Computed properties of ScNi4Ga (Cmmm)

The starting structure is a guess, made by putting other elements into another crystal's structure, and relaxing or resizing it with learned potentials.

How was it computed?
The geometry is from r2SCAN (our DFT code, 500 eV cutoff) under symmetry constraints. Values from the hybrid HSE06 (our DFT code) and PBEsol (our DFT code) follow a separate relaxation.

Computing times, on virtual CPUs of a shared AMD EPYC server
Method | k-points | One run
r2SCAN (our DFT code) | 9×9×9 | 61 s on 1 CPU
r2SCAN (VASP) | 9×9×9 | not given
PBEsol (our DFT code) | 9×9×9 | 30 s on 1 CPU
r2SCAN+rVV10 (VASP) | 9×9×9 | not given
HSE03 (our DFT code) | 7×7×7 | 62 s on 4 CPUs
HSE06 (our DFT code) | 7×7×7 | 45 s on 4 CPUs
RPA@r2SCAN (VASP) | n/a | not given
One run is the wall time to compute the 6-atom cell from scratch, at fixed geometry with those k-points, plus any analysis of its bands, orbitals and charges, which differs between methods. The RPA's time for a cell covers about twenty starts of its program, on the primitive cell and several k-meshes, which count as one run.

The properties listed below are for a state with no moment on Ni. HSE06 tends to make a metal's bands too wide and its moments too large, so a GGA is often nearer to measurement. The density of states is a broadened average over interpolated bands, and can be 20% or more from the value at the Fermi level itself.

Where are the atoms?
The crystal is orthorhombic (Cmmm). Its primitive cell in extended XYZ format, in Å:
6
Lattice="2.3988 -4.0869 0 2.3988 4.0869 0 0 0 3.9787" pbc="T T T"
Sc 0 0 0
Ni 1.199 2.043 1.989
Ni 1.199 -2.043 1.989
Ni 2.399 -1.398 0
Ni 2.399 1.398 0
Ga 2.399 0 1.989

What does the calculation predict?
Property | r2SCAN | HSE06 | PBEsol
Formation energy (eV/atom) | −0.440 | −0.413 | −0.470
Volume per atom (Å³) | 13.00 | 13.08 | 12.87
Bulk modulus (GPa) | n/a | 159 | 170
Density of states at E_F (states/eV per atom) | 0.59 | 0.36 | 0.61
Shear modulus (GPa) | n/a | 70 | 78
Debye temperature from elasticity (K) | n/a | 433 | 457

It has no band gap in r2SCAN, and the states at the Fermi level are mainly Ni d. It has none in HSE03 or HSE06 either.

What is known of its stability?
At 0 K, r2SCAN finds no imaginary vibration at the zone centre. The RPA's numerical error is about 5 meV per atom in a crystal with a clear gap and 15 in one without, or at times three times that, so it doesn't resolve smaller differences. Its formation energies count from magnetic elements whose own energies can be 0.1 to 0.2 eV per atom off. In RPA@r2SCAN (VASP), at the r2SCAN geometry, this crystal's formation energy from the elements is −0.427 eV/atom.